Relaxed structures from a DFT study of the aqueous equilibrium [CdCl(H2O)5]⁺ ⇌ [CdCl(OH)(H2O)4] + H⁺

They can include metastable forms and fragments. Learned potentials proposed many of the starting structures.

A dissolved species (1 Cd, 1 Cl, 8 H and 4 O atoms, charge +1, singlet), relaxed in B3LYP-D4 in a continuum of water:
14
pbc="F F F"
Cd 0.747 0.114 -0.04
Cl 3.157 0.474 -0.156
O -0.504 -0.778 -1.768
O 0.695 -2.057 0.894
O -0.032 2.16 -0.927
O -0.541 0.634 1.807
H -1.331 1.154 1.586
H -0.916 2.397 -0.602
H -1.148 -0.146 -2.129
H 1.377 -2.631 0.507
H -0.873 -0.153 2.27
H -1.025 -1.554 -1.502
H -0.145 -2.514 0.724
H 0.539 2.901 -0.665

A dissolved species (1 Cd, 1 Cl, 6 H and 3 O atoms, charge +1, singlet), relaxed in B3LYP-D4 in a continuum of water:
11
pbc="F F F"
Cd 0.716 -0.446 0.042
Cl 2.737 -1.735 0.091
O 0.599 1.571 -1.016
O -1.184 -1.26 -0.92
O -0.326 0.277 1.933
H -1.158 -2.221 -1.062
H 0.277 0.392 2.687
H 1.303 1.695 -1.675
H -0.233 1.687 -1.506
H -0.751 1.143 1.808
H -1.979 -1.101 -0.381

A dissolved species (1 Cd, 1 Cl, 8 H and 4 O atoms, charge +1, singlet), relaxed in B3LYP-D4 in a continuum of water:
14
pbc="F F F"
Cd -0.013 0.591 -0.501
Cl 0.192 2.265 -2.262
O 1.528 1.42 1.084
O 1.279 -1.329 -0.517
O -1.737 -0.759 -1.389
O -1.466 0.74 1.286
H 2.37 1.676 0.673
H 1.767 0.765 1.761
H 0.751 -2.144 -0.492
H 1.88 -1.388 0.244
H -1.625 -0.916 -2.341
H -1.764 -1.645 -0.99
H -1.025 0.688 2.15
H -2.136 0.037 1.295

A dissolved species (1 Cd, 1 Cl, 8 H and 4 O atoms, charge +1, singlet), relaxed in B3LYP-D4 in a continuum of water:
14
pbc="F F F"
Cd 0.563 0.263 -0.326
Cl 2.22 1.305 -1.778
O 0.947 -1.536 1.062
O -1.652 0.888 -0.048
O -0.235 -1.426 -1.79
O 0.853 1.491 1.678
H 1.58 2.133 1.616
H -2.192 0.169 0.32
H 0.452 -2.329 0.797
H -1.205 -1.482 -1.782
H 0.69 -1.366 1.984
H -2.082 1.119 -0.888
H -0.002 -1.252 -2.717
H 0.064 2.024 1.872

A dissolved species (1 Cd, 1 Cl, 10 H and 5 O atoms, charge +1, singlet), relaxed in B3LYP-D4 in a continuum of water:
17
pbc="F F F"
Cd 0.07 -0.533 0.178
Cl -0.366 -2.925 0.692
O -1.968 0.452 0.947
O 0.548 1.727 -0.373
O 1.037 0.146 2.245
O 2.281 -0.831 -0.651
O -0.795 -0.556 -2.05
H -2.59 0.596 0.215
H -2.439 -0.133 1.562
H 0.644 1.851 -1.332
H -0.183 2.313 -0.118
H 0.621 0.954 2.587
H 0.914 -0.514 2.947
H 2.319 -1.506 -1.349
H 2.629 -0.024 -1.064
H -1.286 0.257 -2.253
H -1.435 -1.274 -2.182

A dissolved species (1 Cd, 1 Cl, 12 H and 6 O atoms, charge +1, singlet), relaxed in B3LYP-D4 in a continuum of water:
20
pbc="F F F"
Cd 0.42 -0.342 -0.276
Cl 1.961 -2.222 -0.774
O 2.031 1.096 0.911
O -1.062 -0.587 -2.221
O -1.52 -1.878 0.22
O -1.127 1.256 0.446
O 1.244 1.215 -1.977
O 0.573 -0.82 2.26
H 1.764 2.029 0.926
H 1.82 0.754 1.799
H -1.759 -1.121 -1.802
H -1.497 0.242 -2.475
H -1.197 -2.747 0.506
H -2.046 -1.552 0.968
H -1.779 1.459 -0.245
H -0.695 2.103 0.642
H 0.52 1.677 -2.43
H 1.787 1.922 -1.592
H 0.853 -1.736 2.414
H -0.291 -0.748 2.698

A dissolved species with 12 outer waters (1 Cd, 1 Cl, 34 H and 17 O atoms, charge +1, singlet), relaxed in B3LYP-D4 in a continuum of water:
53
pbc="F F F"
Cd 0.312 -0.772 -0.024
Cl -0.407 -3.263 -0.129
O -1.623 -0.161 1.219
O 0.568 1.606 -0.123
O 1.52 -0.91 1.964
O 2.409 -1.081 -1.018
O -0.69 -0.29 -2.17
H -2.395 -0.025 0.614
H -1.87 -0.939 1.772
H 1.212 1.842 -0.845
H -0.303 1.94 -0.427
H 1.836 -0.001 2.168
H 0.992 -1.201 2.756
H 2.311 -0.81 -1.962
H 3.044 -0.432 -0.631
H -1.1 0.599 -2.053
H -1.444 -0.908 -2.301
O -1.153 2.008 2.836
H -1.975 2.519 2.887
H -1.355 1.256 2.229
O 1.726 -0.073 -3.469
H 0.78 -0.19 -3.232
H 1.843 -0.377 -4.399
O -0.477 0.765 5.178
H -0.766 1.261 4.37
H -1.24 0.782 5.773
O 2.179 -0.901 -6.067
H 1.789 -0.312 -6.732
H 1.806 -1.774 -6.269
O -2.763 -2.09 -1.93
H -3.192 -2.672 -2.576
H -2.198 -2.667 -1.372
O 2.283 1.732 1.979
H 1.548 1.926 1.351
H 2.283 2.438 2.642
O 0.095 -1.712 4.111
H -0.164 -0.859 4.537
H -0.719 -2.047 3.679
O -1.892 2.067 -1.344
H -2.205 2.791 -1.906
H -2.686 1.549 -1.081
O -2.029 -2.552 2.502
H -1.647 -3.033 1.737
H -2.888 -2.965 2.68
O 2.45 2.154 -1.994
H 3.166 1.805 -1.423
H 2.264 1.427 -2.632
O 4.013 0.922 0.001
H 3.565 1.265 0.809
H 4.953 0.84 0.221
O -3.665 0.124 -0.563
H -3.517 -0.698 -1.087
H -4.583 0.096 -0.256

A dissolved species with 12 outer waters (1 Cd, 1 Cl, 36 H and 18 O atoms, charge +1, singlet), relaxed in B3LYP-D4 in a continuum of water:
56
pbc="F F F"
Cd 0.571 0.007 0.337
Cl 2.275 -1.839 -0.225
O 1.936 0.863 2.054
O -0.963 -0.288 -1.388
O -0.848 -1.518 1.571
O -0.929 1.585 1.3
O 1.462 1.55 -1.198
O 1.306 -0.743 4.124
H 1.591 1.764 2.25
H 1.776 0.307 2.865
H -1.845 -0.473 -0.988
H -1.029 0.534 -1.934
H -0.274 -2.244 1.904
H -1.112 -1.02 2.381
H -1.785 1.73 0.823
H -0.46 2.441 1.422
H 0.794 1.827 -1.861
H 1.885 2.364 -0.839
H 1.302 -1.612 3.668
H 0.366 -0.462 4.127
O 1.231 -3.066 2.51
H 1.338 -4.009 2.709
H 1.751 -2.898 1.696
O 0.928 3.461 1.949
H 1.606 3.709 1.275
H 0.917 4.171 2.607
O -0.949 -2.19 -3.331
H -0.893 -1.524 -2.602
H -0.19 -2.795 -3.156
O -0.596 1.784 -3.07
H -0.518 1.207 -3.873
H -1.233 2.48 -3.289
O -3.146 -1.214 -0.038
H -3.266 -1.937 -0.702
H -2.458 -1.529 0.587
O -1.288 0.235 3.632
H -1.245 0.887 2.889
H -2.137 0.375 4.077
O -3.229 -3.136 -2.02
H -2.458 -2.873 -2.578
H -3.996 -3.099 -2.612
O -0.31 -0.085 -5.041
H -0.937 -0.05 -5.779
H -0.545 -0.904 -4.54
O -3.348 1.581 0.065
H -4.074 1.881 0.633
H -3.438 0.603 0.025
O 1.252 -3.718 -2.626
H 1.563 -3.188 -1.862
H 1.008 -4.576 -2.246
O 2.835 3.592 0.02
H 3.28 4.318 -0.441
H 3.546 2.999 0.376
O 4.391 1.629 1.068
H 3.595 1.247 1.507
H 4.996 1.858 1.79

A dissolved species (1 Cd, 1 Cl, 5 H and 3 O atoms, singlet), relaxed in B3LYP-D4 in a continuum of water:
10
pbc="F F F"
Cd 0.135 0.481 0.879
Cl 1.932 2.048 1.31
O -0.393 1.018 -1.376
O -1.625 -0.259 1.76
O 1.266 -1.47 0.147
H -1.979 -0.937 1.165
H -0.485 1.977 -1.508
H 0.641 -2.184 -0.062
H -1.252 0.646 -1.638
H 1.76 -1.321 -0.677

A dissolved species (1 Cd, 1 Cl, 3 H and 2 O atoms, singlet), relaxed in B3LYP-D4 in a continuum of water:
7
pbc="F F F"
Cd 0.317 0.95 -0.455
Cl 2.635 1.32 -0.827
O -1.681 1.46 -0.394
O 0.277 -1.321 0.205
H -2.158 0.703 -0.02
H -0.464 -1.515 0.803
H 1.074 -1.597 0.688

A dissolved species (1 Cd, 1 Cl, 5 H and 3 O atoms, singlet), relaxed in B3LYP-D4 in a continuum of water:
10
pbc="F F F"
Cd 0.215 -0.766 -0.747
Cl 1.661 -2.623 -0.169
O -0.933 -0.013 -2.339
O 1.463 1.095 0.042
O -1.261 -0.727 1.118
H -1.283 0.846 -2.059
H 1.818 0.939 0.933
H -1.812 0.073 1.13
H -0.778 -0.712 1.961
H 0.91 1.889 0.13

A dissolved species (1 Cd, 1 Cl, 7 H and 4 O atoms, singlet), relaxed in B3LYP-D4 in a continuum of water:
13
pbc="F F F"
Cd 0.526 0.52 -0.214
Cl 0.399 1.76 -2.328
O 1.62 0.224 1.582
O -0.914 2.108 0.998
O -1.447 -0.842 -0.202
O 1.496 -1.491 -1.283
H 1.029 -1.711 -2.105
H 2.373 -0.351 1.381
H -1.327 -1.636 0.344
H -1.718 2.325 0.499
H 1.383 -2.273 -0.719
H -1.235 1.732 1.834
H -2.186 -0.366 0.212

A dissolved species (1 Cd, 1 Cl, 5 H and 3 O atoms, singlet), relaxed in B3LYP-D4 in a continuum of water:
10
pbc="F F F"
Cd 0.939 0.345 0.048
Cl 2.527 0.31 -1.785
O -0.148 -1.746 -0.242
O 0.876 0.805 2.099
O -0.943 1.462 -0.862
H -0.701 -1.975 0.523
H 0.488 -2.476 -0.319
H -0.053 0.771 2.374
H -1.668 1.524 -0.219
H -1.318 0.98 -1.617

A dissolved species with 12 outer waters (1 Cd, 1 Cl, 31 H and 16 O atoms, singlet), relaxed in B3LYP-D4 in a continuum of water:
49
pbc="F F F"
Cd 0.223 0.457 -1.628
Cl 0.298 1.444 -3.913
O 1.72 0.213 -0.078
O -0.642 2.313 -0.448
O -1.836 -0.65 -1.353
O 0.815 -1.854 -2.331
H 0.387 -1.954 -3.218
H 2.433 -0.339 -0.445
H -1.599 -1.498 -0.902
H -1.502 2.556 -0.867
H 0.312 -2.409 -1.697
H -0.888 1.956 0.442
H -2.493 -0.198 -0.766
O -1.403 1.017 1.853
H -1.265 1.315 2.783
H -0.849 0.199 1.769
O 3.477 -1.583 -1.669
H 3.789 -2.395 -1.243
H 2.566 -1.793 -1.98
O 0.289 -1.131 1.625
H 0.717 -1.029 2.497
H 0.902 -0.647 0.972
O -3.167 2.739 -1.499
H -3.484 2.013 -0.914
H -3.211 2.374 -2.396
O -0.707 -2.84 -0.202
H -1.12 -3.664 0.094
H -0.341 -2.394 0.604
O -2.938 -1.407 -3.76
H -3.422 -2.234 -3.617
H -2.611 -1.143 -2.866
O 2.425 1.69 1.998
H 3.397 1.822 1.98
H 2.205 1.164 1.171
O 1.481 0.077 3.918
H 2.158 -0.144 4.575
H 1.925 0.68 3.255
O -0.724 1.623 4.463
H 0.079 1.048 4.404
H -1.294 1.194 5.119
O -3.548 0.679 0.294
H -2.881 0.811 1.018
H -4.311 0.233 0.689
O -0.382 -1.632 -4.781
H -0.142 -0.685 -4.77
H -1.332 -1.628 -4.508
O 5.219 2.115 1.957
H 5.677 1.375 1.526
H 5.598 2.144 2.849

A dissolved species with 12 outer waters (1 Cd, 1 Cl, 29 H and 15 O atoms, singlet), relaxed in B3LYP-D4 in a continuum of water:
46
pbc="F F F"
Cd 0.417 -1.749 0.043
Cl 1.225 -3.885 0.992
O -0.955 -1.377 -1.535
O 2.219 -0.35 0.003
O -0.547 -0.796 1.926
H -0.456 -1.242 -2.365
H 2.862 -0.576 0.728
H -0.654 0.181 1.746
H 0.121 -0.915 2.637
H 1.932 0.594 0.188
O 1.533 2.801 -2.295
H 0.676 2.541 -2.731
H 1.767 3.67 -2.651
O 1.553 -1.791 3.457
H 1.521 -2.052 4.39
H 1.465 -2.623 2.947
O 1.49 2.173 0.399
H 0.562 2.148 0.722
H 1.447 2.501 -0.529
O 3.82 -0.971 2.093
H 3.1 -1.208 2.722
H 4.239 -0.182 2.468
O -3.189 -0.896 2.818
H -2.247 -1.002 2.551
H -3.277 -1.395 3.644
O -3.247 1.861 2.958
H -3.033 2.156 3.856
H -3.29 0.874 3.013
O -1.11 1.715 1.215
H -1.546 1.473 0.357
H -1.844 1.914 1.844
O 2.81 0.324 -2.65
H 2.497 1.253 -2.579
H 2.729 -0.015 -1.731
O 0.557 -0.619 -3.851
H 0.739 -1.08 -4.683
H 1.439 -0.349 -3.483
O -0.728 1.831 -3.411
H -1.294 1.59 -2.641
H -0.347 0.971 -3.699
O -2.098 0.915 -1.18
H -3.057 0.802 -1.251
H -1.693 -0.015 -1.3
O -2.636 -3.439 -1.59
H -2.013 -2.654 -1.6
H -3.463 -3.103 -1.964

A dissolved species with 12 outer waters (1 Cd, 1 Cl, 33 H and 17 O atoms, singlet), relaxed in B3LYP-D4 in a continuum of water:
52
pbc="F F F"
Cd -0.037 0.153 -0.479
Cl -0.131 1.058 -2.878
O 0.125 -0.551 1.655
O -1.726 1.749 0.161
O -1.912 -1.409 -0.767
O 1.36 -1.665 -1.206
H 0.753 -2.305 -1.635
H 0.759 -1.289 1.666
H -2.047 -1.786 0.14
H -2.544 1.428 -0.274
H 1.708 -2.095 -0.389
H -1.85 1.626 1.129
H -1.573 -2.138 -1.34
O 1.767 1.695 -0.06
H 2.576 1.409 -0.552
H 1.99 1.526 0.888
O -0.673 -3.083 -2.521
H -0.871 -4.012 -2.71
H -0.975 -2.558 -3.311
O 4.086 0.622 -1.037
H 4.809 1.247 -1.194
H 4.253 0.255 -0.137
O -3.752 0.436 -1.374
H -3.153 -0.327 -1.162
H -4.569 0.266 -0.88
O -4.062 -0.486 -4
H -4.725 -1.192 -3.958
H -4.025 -0.12 -3.084
O 0.463 3.287 3.151
H 0.512 3.669 2.245
H -0.298 2.667 3.119
O 2.046 1.055 2.6
H 1.283 0.458 2.345
H 1.624 1.887 2.917
O 4.128 -0.371 1.55
H 3.515 0.235 2.031
H 4.921 -0.445 2.102
O -1.993 -2.126 1.835
H -1.201 -1.503 1.864
H -2.698 -1.668 2.315
O 2.354 -2.457 1.222
H 2.711 -3.331 1.435
H 3.087 -1.815 1.379
O 0.706 4.179 0.495
H 1.148 3.364 0.159
H 1.362 4.884 0.389
O -1.453 -1.355 -4.434
H -0.981 -0.595 -4.024
H -2.404 -1.122 -4.313
O -1.441 1.254 2.852
H -2.087 0.903 3.483
H -0.862 0.492 2.588
